Relaxed structures: amorphous SiO2/HfO2 with an oxide layer of 75% Tb and 25% W

Each slab has the added oxide between SiO2 below and HfO2 above. Learned potentials melted, quenched and relaxed it. DFT then relaxed only its middle, for up to 12 steps.

A slab (Hf24O111Si24Tb6W2), relaxed in r2SCAN:
167
Lattice="10.5 0 0 0 10.5 0 0 0 30" pbc="T T F"
O 4.976 3.59 5.472
O 7.311 4.863 5.524
O 5.118 6.359 5.532
O 6.064 8.851 5.585
O 5.819 0.955 5.673
O 8.28 0.032 5.805
O 8.697 2.614 5.778
O 0.345 1.408 5.851
O 3.318 1.573 5.951
Si 5.746 4.946 5.989
Si 4.845 2.131 6.224
O 3.46 8.271 6.188
Si 6.719 10.214 6.209
Si 8.514 4.124 6.336
O 9.864 5.05 6.282
Si 5.002 7.804 6.262
Si 9.296 1.217 6.354
Si 1.825 1.175 6.529
O 1.703 10.051 6.534
O 1.164 7.209 6.739
Si 2.095 8.552 7.014
Si 0.31 5.913 7.313
O 5.679 4.941 7.621
O 5.481 2.404 7.734
O 1.847 2.175 7.817
O 7.958 3.794 7.833
O 6.62 9.999 7.846
O 5.318 7.782 7.862
O 9.252 0.925 7.984
O 1.253 4.799 8.046
Si 6.4 3.652 8.305
O 9.771 6.56 8.339
O 2.117 8.838 8.613
Si 1.799 3.466 8.795
Si 5.643 9.071 8.796
O 8.858 8.914 9.013
O 4.357 10.012 9.113
Si 8.854 0.066 9.325
O 3.253 3.741 9.561
Si 9.338 7.494 9.562
Si 2.854 9.813 9.67
O 2.174 0.737 9.889
O 0.752 2.933 9.95
O 6.052 3.646 9.862
O 7.557 0.527 10.108
O 6.057 8.409 10.228
O 10.138 0.4 10.291
O 8.205 6.587 10.322
Si 0.852 1.407 10.517
Si 4.544 3.377 10.556
O 10.47 7.766 10.693
O 2.696 9.104 11.102
O 4.581 1.923 11.168
O 4.763 4.471 11.808
Si 5.701 8.258 11.812
Tb 6.491 1.006 11.905
Si 7.998 6.273 11.87
O 1.03 1.542 12.145
O 4.319 7.386 12.121
O 7.427 4.812 12.226
Si 0.027 7.698 12.308
Si 2.892 8.118 12.317
O 6.883 7.309 12.511
O 5.609 9.654 12.525
O 1.567 7.231 12.611
O 9.367 6.583 12.736
Si 5.972 4.349 12.865
O 10.223 9.104 13.042
O 8.277 0.527 13.171
O 2.413 3.817 13.392
O 6.141 2.82 13.486
W 1.437 2.451 13.69
O 3.015 9.041 13.707
Si 9.1 9.939 13.941
O 5.846 5.132 14.294
O 10.445 3.023 14.514
O 8.274 8.741 14.712
O 2.257 1.362 14.832
Tb 7.229 6.87 15.02
O 9.833 0.134 15.304
O 5.389 8.126 15.279
W 3.671 8.503 15.315
Hf 5.77 3.155 15.487
O 2.912 6.97 15.703
O 3.882 3.372 15.973
O 5.487 1.237 16.317
O 0.012 7.412 16.274
Tb 9.79 2.097 16.359
O 8.944 5.268 16.415
O 7.532 2.666 16.645
O 3.283 9.66 16.578
O 5.986 4.806 16.834
O 1.151 4.951 16.84
Tb 9.232 9.067 16.769
Tb 3.152 1.419 16.924
Tb 3.568 5.284 16.942
Si 10.382 5.971 16.891
O 7.435 7.703 17.11
O 1.216 2.38 17.469
Hf 7.65 4.446 17.805
O 8.216 0.236 18.118
Hf 6.424 1.292 18.061
O 4.684 6.737 18.43
O 4.592 2.277 18.486
O 9.487 3.229 18.477
O 10.232 6.015 18.574
Hf 0.946 3.928 18.747
O 10.43 9.557 18.665
O 5.699 9.762 18.726
Hf 6.408 7.721 18.756
O 2.64 5.198 19.023
O 7.085 3.045 19.239
O 2.735 0.154 19.25
O 7.497 5.86 19.295
O 2.015 2.893 20.045
O 7.944 8.196 20.021
Hf 8.771 10.007 20.046
Hf 1.213 9.68 20.074
Hf 3.718 6.42 20.186
Hf 9.203 6.458 20.228
O 2.663 8.232 20.227
Hf 4.276 9.776 20.161
Hf 8.745 2.627 20.3
Hf 3.922 2.863 20.251
O 7.659 0.994 20.59
O 10.323 0.867 20.674
O 9.986 4.504 20.708
O 4.754 4.643 20.738
O 5.191 7.942 20.703
O 4.859 1.079 20.812
O 10.373 8.119 20.787
O 3.764 2.8 22.383
O 9.015 2.796 22.382
O 3.766 6.293 22.378
O 9.014 6.298 22.378
O 3.764 9.809 22.375
O 9.012 9.808 22.374
O 1.039 2.798 22.581
O 6.29 2.795 22.572
O 1.036 6.295 22.575
O 6.288 6.291 22.578
O 1.037 9.799 22.571
O 6.286 9.794 22.575
Hf 5.171 1.045 22.863
Hf 10.421 1.048 22.866
Hf 5.171 4.541 22.869
Hf 10.423 4.544 22.869
Hf 5.177 8.043 22.865
Hf 10.424 8.048 22.862
Hf 2.508 2.796 23.969
Hf 7.754 2.792 23.964
Hf 2.509 6.295 23.96
Hf 7.759 6.292 23.963
Hf 2.508 9.8 23.959
Hf 7.759 9.796 23.96
O 3.797 1.048 24.337
O 9.046 1.044 24.339
O 3.799 4.547 24.341
O 9.047 4.547 24.337
O 3.801 8.049 24.33
O 9.051 8.049 24.331
O 1.355 1.045 24.393
O 6.604 1.045 24.389
O 1.358 4.549 24.395
O 6.607 4.54 24.393
O 1.362 8.047 24.383
O 6.612 8.043 24.39

A slab (Hf24O111Si24Tb6W2), relaxed in r2SCAN:
167
Lattice="10.5 0 0 0 10.5 0 0 0 31" pbc="T T F"
O 4.485 0.013 5.474
O 4.401 7.62 5.537
O 4.502 2.638 6.021
O 2.312 8.982 6.114
Si 3.951 9.093 6.073
O 3.802 5.15 6.216
Si 5.057 1.201 6.471
O 6.688 1.162 6.636
O 2.048 3.235 6.849
Si 4.222 6.594 6.818
Si 3.596 3.694 6.865
O 0.42 6.954 7.251
Si 1.615 8.083 7.324
O 8.996 0.065 7.523
O 10.227 4.294 7.474
O 4.698 9.013 7.537
O 5.656 6.439 7.56
O 8.428 6.353 7.75
O 2.917 7.122 7.732
Si 0.862 3.185 7.949
Si 7.608 0.792 7.952
O 4.47 0.941 7.989
Si 9.959 5.845 7.99
O 0.477 1.61 8.132
O 0.916 9.347 8.124
Si 10.395 0.1 8.386
O 4.059 3.789 8.412
Si 6.963 6.134 8.452
O 6.933 4.547 8.743
Si 5.059 10.08 8.685
O 8.03 2.126 8.824
O 6.671 10.283 8.851
O 1.39 3.783 9.375
Si 7.16 3.225 9.627
O 10.249 5.765 9.579
Si 4.155 2.981 9.828
O 6.871 7.08 9.772
O 3.141 1.708 9.916
O 9.805 10.494 9.903
O 5.727 2.556 9.956
O 4.415 9.882 10.139
Si 1.126 5.152 10.22
O 2.269 6.245 10.222
Si 3.388 0.437 10.907
O 7.95 3.619 10.987
O 10.258 8.167 10.994
Si 9.479 9.535 11.175
O 3.899 3.684 11.316
Si 7.084 7.621 11.262
O 2.13 10.086 11.287
Tb 1.788 7.99 11.367
O 7.78 9.109 11.358
O 0.855 4.789 11.792
O 5.614 7.598 12.038
O 8.061 6.635 12.111
O 4.111 1.157 12.198
Si 8.254 3.259 12.522
Si 3.69 2.684 12.609
O 9.664 10.308 12.557
O 9.825 2.962 12.765
Si 0.759 3.683 12.937
O 2.051 2.664 12.976
O 7.369 2.05 13.09
O 7.743 4.504 13.516
O 1.479 7.646 13.513
Si 7.922 6.132 13.633
Si 5.247 7.47 13.631
Tb 7.842 10.415 13.6
O 4.364 3.078 14.019
O 4.665 8.926 14.03
O 4.19 6.354 14.196
O 6.655 6.938 14.272
O 0.873 4.294 14.442
O 9.146 6.464 14.642
O 5.882 0.508 14.868
O 3.238 0.646 15.143
Tb 6.45 2.759 15.079
Si 4.494 10.181 15.1
W 1.16 8.166 15.159
O 7.753 9.083 15.395
O 10.321 9.286 15.431
Tb 2.478 2.65 15.483
O 8.169 1.102 15.569
Si 4.428 5.662 15.679
O 0.469 1.716 15.831
O 8.941 3.404 15.822
O 5.796 4.787 15.756
Hf 10.156 4.96 15.935
O 2.647 8.68 15.918
O 3.181 4.756 16.205
O 0.558 6.883 16.264
Hf 8.91 7.849 16.514
O 4.875 9.577 16.615
W 9.456 1.794 16.776
Hf 6.836 10.27 16.806
O 4.622 6.81 16.85
O 8.714 5.843 17.141
O 6.001 1.758 17.227
O 0.839 4.438 17.475
O 7.217 8.06 17.579
O 8.722 0.233 17.698
Tb 6.536 5.826 17.679
Hf 3.562 8.529 17.859
O 2.853 2.641 18.147
O 8.467 2.761 18.132
Hf 2.897 4.785 18.329
O 0.198 1.631 18.386
O 4.903 4.322 18.398
O 2.393 6.835 18.352
O 9.592 8.181 18.443
O 1.842 9.465 18.551
Hf 4.875 2.322 18.795
O 4.011 0.466 18.956
O 6.742 10.044 19.001
Hf 1.907 0.898 19.233
Tb 10.018 4.024 19.238
Hf 0.778 7.629 19.362
O 4.58 8.349 19.515
Hf 8.168 1.146 19.555
O 6.778 6.507 19.71
Hf 7.814 8.31 19.654
O 10.397 5.97 20.169
O 6.247 1.713 20.264
O 3.462 5.354 20.311
O 8.882 10.069 20.538
O 9.049 2.564 20.639
O 1.194 3.585 20.579
Hf 5.285 10.146 20.557
Hf 4.921 6.76 20.823
O 3.972 2.728 20.918
O 1.155 0.899 21.049
O 0.911 8.405 21.051
O 6.367 8.542 21.272
O 8.828 7.638 21.438
O 3.61 10.403 21.454
Hf 2.669 4.209 21.906
Hf 10.487 2.454 22.045
O 3.69 7.527 22.088
Hf 10.117 6.096 22.315
Hf 9.995 9.415 22.279
Hf 5.307 2.434 22.408
O 6.048 6.133 22.376
O 6.152 0.396 22.483
O 1.607 5.766 22.628
Hf 2.511 0.675 22.863
O 9.7 4.1 22.91
Hf 7.373 7.718 22.945
O 9.659 0.932 23.006
O 1.758 2.603 23.035
O 4.392 4.227 23.137
O 7.18 2.807 23.201
O 1.225 9.73 23.167
O 0.139 7.641 23.415
Hf 2.23 7.799 23.418
O 8.315 9.398 23.562
O 4.227 1.418 23.687
O 8.436 6.14 23.651
Hf 7.949 1.056 24.121
O 3.347 9.532 24.119
Hf 5.266 9.983 24.1
Hf 5.034 5.94 24.16
Hf 8.073 4.183 24.336
O 5.832 8.011 24.271
O 3.28 6.672 24.663
O 6.419 4.942 25.134
O 8.671 2.527 25.24
O 6.506 0.364 25.291

A slab (Hf24O111Si24Tb6W2), relaxed in r2SCAN:
167
Lattice="10.5 0 0 0 10.5 0 0 0 30" pbc="T T F"
O 0.985 2.749 5.394
O 1.237 5.369 5.52
O 4.037 5.784 5.591
O 2.299 7.861 5.745
O 2.121 0.061 5.767
O 10.129 0.573 5.768
O 9.185 4.072 5.976
Si 1.067 1.28 6.103
Si 0.334 4.105 6.091
O 6.572 4.59 6.079
Si 2.515 6.272 6.068
O 6.233 7.219 6.139
O 8.583 8.67 6.073
O 7.373 2.01 6.155
Si 5.492 5.781 6.405
Si 7.741 3.559 6.607
Si 1.964 9.177 6.642
O 6.373 9.893 6.612
Si 9.562 9.841 6.681
Si 7.108 8.425 6.772
Si 7.122 0.737 7.171
O 0.416 9.106 7.192
O 8.574 0.166 7.698
O 1.441 1.63 7.672
O 0.587 4.054 7.691
O 2.531 6.176 7.686
O 5.068 5.57 7.966
O 2.905 9.26 7.968
O 3.155 3.699 8.236
O 7.752 3.458 8.263
O 7.347 8.009 8.331
O 6.284 1.317 8.427
Si 1.657 3.068 8.408
Si 3.575 5.255 8.52
Si 6.984 2.524 9.315
Si 2.21 9.642 9.417
O 0.769 10.454 9.687
Si 7.673 8.196 9.893
O 1.304 2.908 9.967
O 5.955 3.553 10.023
O 9.196 8.757 10.02
O 3.403 0.006 10.068
O 3.509 5.582 10.063
O 1.54 8.353 10.238
O 6.457 9.183 10.388
O 7.963 1.91 10.483
Si 0.142 9.214 10.583
O 7.584 6.912 10.912
O 4.707 1.957 11.439
Si 3.681 0.738 11.476
Si 1.545 2.854 11.564
Si 5.519 3.353 11.566
Si 3.42 5.346 11.65
O 2.319 1.453 11.935
Si 6.057 9.598 11.893
O 2.333 4.201 11.971
Si 7.675 1.744 12.089
O 4.801 4.638 12.179
O 0.002 9.454 12.166
O 6.83 0.407 12.282
O 3.251 6.752 12.336
O 4.464 9.943 12.251
O 0.227 2.927 12.467
O 6.782 3.031 12.513
Si 7.661 7.051 12.553
O 6.684 8.43 12.844
O 9.184 7.433 12.973
O 8.783 1.569 13.189
O 7.047 5.973 13.525
Si 10.077 8.697 13.556
Si 10.196 2.087 13.759
Tb 3.094 7.965 13.949
O 0.692 0.881 14.079
O 3.761 1.525 14.433
O 0.884 8.338 14.455
O 9.074 9.397 14.629
O 2.815 6.008 14.947
O 6.293 0.52 15.027
O 5.008 7.78 15.025
Tb 6.883 8.957 15.148
O 10.114 2.89 15.162
Tb 5.781 5.661 15.272
O 5.539 3.45 15.393
W 5.129 1.733 15.53
Tb 1.771 1.566 15.734
O 2.159 3.668 16.208
W 2.41 5.382 16.589
O 7.504 5.477 16.586
Tb 10.064 9.031 16.674
Tb 8.769 3.568 16.818
O 7.94 8.188 16.843
O 0.931 6.381 16.902
O 4.181 1.196 16.968
O 0.752 0.371 17.119
O 4.148 5.698 17.131
O 7.258 2.007 17.226
Hf 7.747 6.71 18.234
O 5.833 7.657 18.541
O 9.767 7.686 18.519
O 9.635 2.361 18.562
O 2.174 4.824 18.628
O 9.418 5.061 18.637
O 6.031 10.344 18.773
O 9.367 10.269 18.76
Hf 7.737 1.067 18.919
O 6.187 5.228 18.921
O 2.54 7.316 18.895
O 2.471 10.088 18.894
Hf 4.188 0.812 19.033
Hf 0.754 0.984 19.12
O 2.567 2.126 19.09
Hf 0.693 6.35 19.108
Hf 4.417 6.335 19.117
O 5.222 2.354 19.635
O 7.781 7.73 20.165
O 7.754 2.536 20.275
Hf 2.302 3.694 20.309
Hf 9.444 3.718 20.263
Hf 6.076 8.896 20.256
Hf 9.45 8.894 20.307
Hf 6.167 3.897 20.382
Hf 2.518 8.761 20.372
O 0.634 2.524 20.576
O 0.692 7.725 20.601
O 4.355 7.716 20.622
O 4.173 4.842 20.677
O 0.722 5.038 20.741
O 7.738 10.228 20.792
O 0.682 10.258 20.76
O 4.248 10.259 20.789
O 7.88 4.964 20.899
O 9.502 9.07 22.449
O 2.49 3.819 22.457
O 5.999 3.824 22.453
O 9.496 3.823 22.46
O 2.492 9.067 22.456
O 6.001 9.07 22.453
O 5.997 1.095 22.646
O 9.495 1.097 22.647
O 6.004 6.347 22.644
O 2.494 1.091 22.656
O 2.505 6.344 22.652
O 9.507 6.345 22.652
Hf 0.753 5.227 22.946
Hf 4.253 5.23 22.939
Hf 7.753 5.23 22.94
Hf 0.743 10.477 22.939
Hf 4.247 10.479 22.941
Hf 7.749 10.479 22.935
Hf 2.495 2.562 24.041
Hf 5.998 2.564 24.035
Hf 9.496 2.563 24.041
Hf 2.505 7.813 24.041
Hf 6.006 7.812 24.036
Hf 9.506 7.815 24.037
O 0.747 3.852 24.418
O 4.246 3.854 24.407
O 7.744 3.856 24.413
O 0.748 9.101 24.41
O 4.25 9.104 24.409
O 7.758 9.104 24.404
O 0.742 1.411 24.468
O 4.249 1.414 24.466
O 7.745 1.413 24.463
O 0.758 6.66 24.473
O 4.26 6.662 24.468
O 7.753 6.663 24.465

A slab (Hf24O111Si24Tb6W2), relaxed in r2SCAN:
167
Lattice="10.5 0 0 0 10.5 0 0 0 30" pbc="T T F"
O 5.09 1.649 5.435
O 3.092 10.142 5.418
O 2.459 2.173 5.45
O 7.808 2.2 5.7
O 2.63 7.328 5.724
Si 3.602 1.123 5.92
O 10.441 2.784 6.015
O 6.095 4.151 5.961
O 2.141 4.635 6.108
O 9.418 0.23 6.178
Si 6.279 2.517 6.152
O 0.182 6.115 6.17
Si 1.507 3.139 6.347
Si 3.26 8.761 6.268
Si 9.194 1.832 6.476
Si 1.749 6.162 6.5
O 4.846 8.746 6.491
O 8.343 5.433 6.607
O 9.32 8.074 6.735
O 6.265 6.781 6.907
Si 6.777 5.261 6.952
O 7.219 9.412 7.03
Si 9.443 6.507 7.106
Si 8.832 9.543 7.131
Si 6.088 8.315 7.397
O 3.617 1.126 7.551
O 2.619 8.9 7.745
O 6.202 2.205 7.75
O 1.699 2.822 7.942
O 8.988 1.961 8.101
O 1.749 6.509 8.108
O 6.53 4.688 8.452
Si 3.077 2.262 8.578
O 9.324 9.931 8.629
O 4.138 3.494 8.678
O 9.465 6.393 8.738
Si 5.746 3.326 8.829
Si 2.61 7.685 8.82
O 5.972 8.357 9.03
O 3.969 6.852 9.134
Si 8.33 2.087 9.602
O 2.855 1.675 10.046
O 6.777 2.648 10.002
O 1.878 8.444 10.012
Si 5.032 7.628 10.142
Si 9.145 9.71 10.202
Si 9.148 6.726 10.295
O 9.337 3.074 10.375
O 8.275 0.623 10.492
O 8.473 8.23 10.455
O 5.62 6.372 10.989
O 0.08 6.906 11.027
O 8.468 5.478 11.086
O 10.478 9.81 11.111
O 4.372 8.611 11.178
Si 1.48 9.206 11.362
Si 3.389 1.2 11.51
O 4.923 0.795 11.589
Si 9.167 4.077 11.658
O 2.957 5.767 11.675
O 2.42 10.42 11.873
O 0.218 4.58 12.017
Si 4.638 5.883 12.201
W 1.284 6.157 12.25
O 4.975 4.314 12.28
Tb 6.85 1.257 12.452
O 1.651 8.076 12.542
O 3.198 2.389 12.612
O 8.342 3.246 12.775
Si 4.406 3.223 13.359
Tb 4.26 9.035 13.351
O 6.384 9.772 13.434
O 4.583 6.823 13.474
O 5.748 2.461 13.839
O 1.118 6.019 13.962
O 8.149 0.749 14.545
O 3.72 4.034 14.564
O 8.586 8.325 14.597
O 3.218 10.464 14.674
Hf 8.055 3.31 15.041
O 9.882 4.155 14.963
W 7.422 9.572 14.997
O 7.322 5.092 15.069
Tb 1.602 4.025 15.428
O 1.195 1.766 15.494
Tb 9.496 6.223 15.516
O 5.778 8.725 15.696
Si 2.333 0.61 15.826
Tb 5.277 4.687 16.15
O 6.554 2.979 16.518
O 1.161 5.913 16.47
O 1.368 9.953 16.583
O 7.94 9.91 16.749
Tb 9.957 0.756 16.76
O 8.942 2.627 16.886
O 4.36 6.68 16.859
O 3.128 1.209 17.147
Si 5.067 8.126 17.103
O 3.221 4.072 17.163
O 8.62 6.174 17.358
O 3.964 9.086 17.735
Hf 2.466 6.041 18.023
O 6.346 8.054 18.154
Hf 7.495 2.77 18.339
O 6.301 1.102 18.508
O 0.943 1.252 18.481
O 6.572 4.675 18.535
Hf 2.293 9.88 18.471
Hf 2.587 2.659 18.572
O 1.521 7.901 18.647
O 1.329 4.38 18.659
Hf 7.37 9.813 18.842
O 8.911 0.627 18.879
Hf 7.676 6.561 18.979
O 3.839 5.733 19.445
O 8.735 8.418 19.38
O 3.36 0.549 19.691
O 4.135 2.979 19.728
O 9.235 3.057 19.716
O 9.341 6.088 20.002
Hf 0.094 7.847 20.14
Hf 5.173 1.191 20.215
Hf 10.343 1.275 20.161
Hf 0.072 4.524 20.198
Hf 5.284 4.686 20.189
O 0.828 9.831 20.371
O 1.246 2.74 20.629
O 6.494 2.812 20.582
O 6.459 10.034 20.586
O 6.566 6.193 20.67
O 1.236 6.255 20.682
O 0.029 1.065 22.277
O 5.278 1.06 22.289
O 0.024 4.56 22.278
O 5.274 4.554 22.291
O 0.026 8.062 22.279
O 5.275 8.05 22.291
O 2.558 1.059 22.473
O 7.806 1.057 22.483
O 2.554 4.564 22.476
O 7.801 4.555 22.491
O 2.555 8.062 22.475
O 7.804 8.057 22.486
Hf 1.44 2.811 22.757
Hf 6.689 2.805 22.778
Hf 1.439 6.312 22.759
Hf 6.689 6.306 22.777
Hf 1.441 9.811 22.759
Hf 6.693 9.807 22.773
Hf 4.024 1.058 23.87
Hf 9.281 1.058 23.868
Hf 4.022 4.559 23.872
Hf 9.281 4.556 23.87
Hf 4.023 8.058 23.872
Hf 9.279 8.058 23.869
O 0.077 2.811 24.235
O 0.075 6.309 24.236
O 0.075 9.813 24.234
O 5.319 9.807 24.241
O 2.877 2.81 24.286
O 5.319 2.805 24.25
O 8.134 2.805 24.303
O 2.877 6.312 24.291
O 5.32 6.303 24.25
O 8.135 6.309 24.299
O 2.876 9.81 24.294
O 8.133 9.809 24.299

A slab (Hf24O111Si24Tb6W2), relaxed in r2SCAN:
167
Lattice="10.5 0 0 0 10.5 0 0 0 30" pbc="T T F"
O 4.387 8.602 5.409
O 2.157 7.042 5.549
O 7.006 9.18 5.574
O 1.742 9.541 5.627
O 4.971 0.527 5.819
O 9.665 8.575 5.837
Si 2.89 8.423 5.985
Si 5.517 9.542 6.126
O 10.315 5.756 6.229
O 5.868 2.868 6.264
O 2.182 4.626 6.289
O 7.888 6.806 6.333
O 10.125 0.453 6.357
O 8.047 4.34 6.433
Si 8.16 8.385 6.408
Si 0.329 9.527 6.447
Si 1.388 6 6.526
O 3.144 2.26 6.572
Si 4.702 1.822 6.731
O 0.4 2.81 6.747
Si 8.85 5.644 6.897
Si 1.938 3.24 7.052
Si 7.188 3.207 7.155
Si 9.874 1.693 7.329
O 8.286 2.009 7.311
O 3.113 8.473 7.602
O 5.635 9.435 7.739
O 8.072 8.752 8.002
O 0.643 9.047 7.984
O 1.496 6.551 8.058
O 4.987 1.571 8.323
O 8.966 5.626 8.521
Si 1.843 8.073 8.526
O 1.97 3.516 8.636
O 6.578 3.609 8.625
O 10.328 1.296 8.813
Si 6.776 9.222 8.866
Si 5.449 2.731 9.41
O 7.095 0.098 9.58
O 8.86 3.434 9.732
O 4.309 3.818 9.723
Si 8.458 4.99 9.891
O 6.555 8.123 10.004
Si 9.805 2.173 10.138
Si 2.748 3.413 10.086
O 2.136 8.174 10.107
O 6.937 5.499 10.238
O 4.512 6.812 10.609
O 2.994 2.008 10.82
O 6.076 2.053 10.783
Si 6.142 6.788 10.787
Si 7.186 0.858 10.983
O 2.191 4.639 11.031
O 8.747 1.312 11.104
O 9.339 5.598 11.119
O 0.43 2.562 11.153
Si 3.389 7.814 11.177
O 3.704 9.212 11.853
O 2.49 6.954 12.252
Tb 0.801 8.797 12.348
O 9.202 8.978 12.278
O 6.897 10.44 12.28
O 6.436 6.855 12.368
Tb 3.353 0.807 12.492
Si 2.115 5.357 12.452
O 1.337 0.262 12.743
Si 9.504 5.171 12.658
Tb 10.198 1.832 13.132
O 0.57 5.589 13.055
O 9.066 3.766 13.177
Si 8.123 9.744 13.221
O 3.057 4.763 13.598
O 8.784 6.359 13.61
Si 7.231 6.986 13.758
O 8.812 0.406 14.052
O 7.391 8.552 14.123
O 1.278 2.979 14.195
O 1.209 8.271 14.452
O 3.53 1.721 14.688
O 6.526 6.096 14.9
W 2.514 3.737 15.273
Tb 10.386 6.572 15.292
O 4.132 4.444 15.906
O 1.594 5.216 15.851
Si 1.06 9.037 15.922
O 4.202 9.724 15.881
O 1.675 0.016 16.018
Tb 3.565 6.573 16.247
O 10.004 8.661 16.207
W 3.504 0.745 16.277
O 2.172 2.641 16.731
O 8.727 6.349 16.666
Hf 6.914 5.774 16.844
O 5.027 1.673 16.887
O 1.872 7.922 16.852
O 5.505 7.117 17.156
O 3.077 0.792 18.223
O 6.787 4.217 18.244
Tb 9.036 8.204 18.187
O 3.185 6.184 18.358
O 0.065 1.37 18.606
Hf 5.482 2.555 18.581
O 7.059 9.352 18.573
O 7.39 1.65 18.654
O 0.227 3.866 18.656
O 0.438 9.256 18.659
Hf 1.87 2.5 18.816
O 3.694 3.519 18.794
O 7.403 6.691 18.909
O 3.749 8.793 18.858
O 0.004 6.718 18.981
Hf 1.861 7.786 19.012
Hf 5.616 7.989 19.008
Hf 9.083 2.575 19.108
O 5.286 1.124 19.983
Hf 7.215 0.099 20.146
Hf 3.604 5.143 20.073
Hf 3.604 10.418 20.102
Hf 0.334 5.201 20.166
Hf 6.945 5.196 20.176
Hf 0.202 10.496 20.179
O 5.266 6.399 20.263
O 1.962 1.18 20.396
O 8.847 4.211 20.482
O 1.999 6.383 20.539
O 8.913 9.256 20.53
O 8.988 1.327 20.609
O 1.911 3.858 20.577
O 5.497 3.856 20.576
O 1.921 9.134 20.662
O 5.529 9.229 20.679
O 0.174 5.088 22.281
O 3.675 5.088 22.283
O 7.176 5.085 22.282
O 0.182 10.339 22.277
O 3.681 10.334 22.278
O 7.176 10.337 22.28
O 0.175 2.562 22.475
O 3.678 2.56 22.468
O 7.173 2.56 22.473
O 0.172 7.811 22.476
O 3.675 7.809 22.479
O 7.18 7.807 22.47
Hf 1.926 3.678 22.761
Hf 5.424 3.679 22.763
Hf 8.924 3.677 22.763
Hf 1.925 8.925 22.761
Hf 5.428 8.925 22.762
Hf 8.925 8.927 22.761
Hf 0.177 1.09 23.861
Hf 3.678 1.09 23.86
Hf 7.174 1.092 23.864
Hf 0.171 6.34 23.866
Hf 3.672 6.339 23.868
Hf 7.176 6.341 23.865
O 1.923 5.044 24.237
O 5.422 5.047 24.238
O 8.923 5.047 24.237
O 1.93 10.294 24.232
O 5.429 10.297 24.234
O 8.929 10.3 24.229
O 1.929 2.236 24.285
O 5.423 2.24 24.291
O 8.923 2.24 24.29
O 1.919 7.486 24.291
O 5.428 7.488 24.289
O 8.921 7.492 24.296
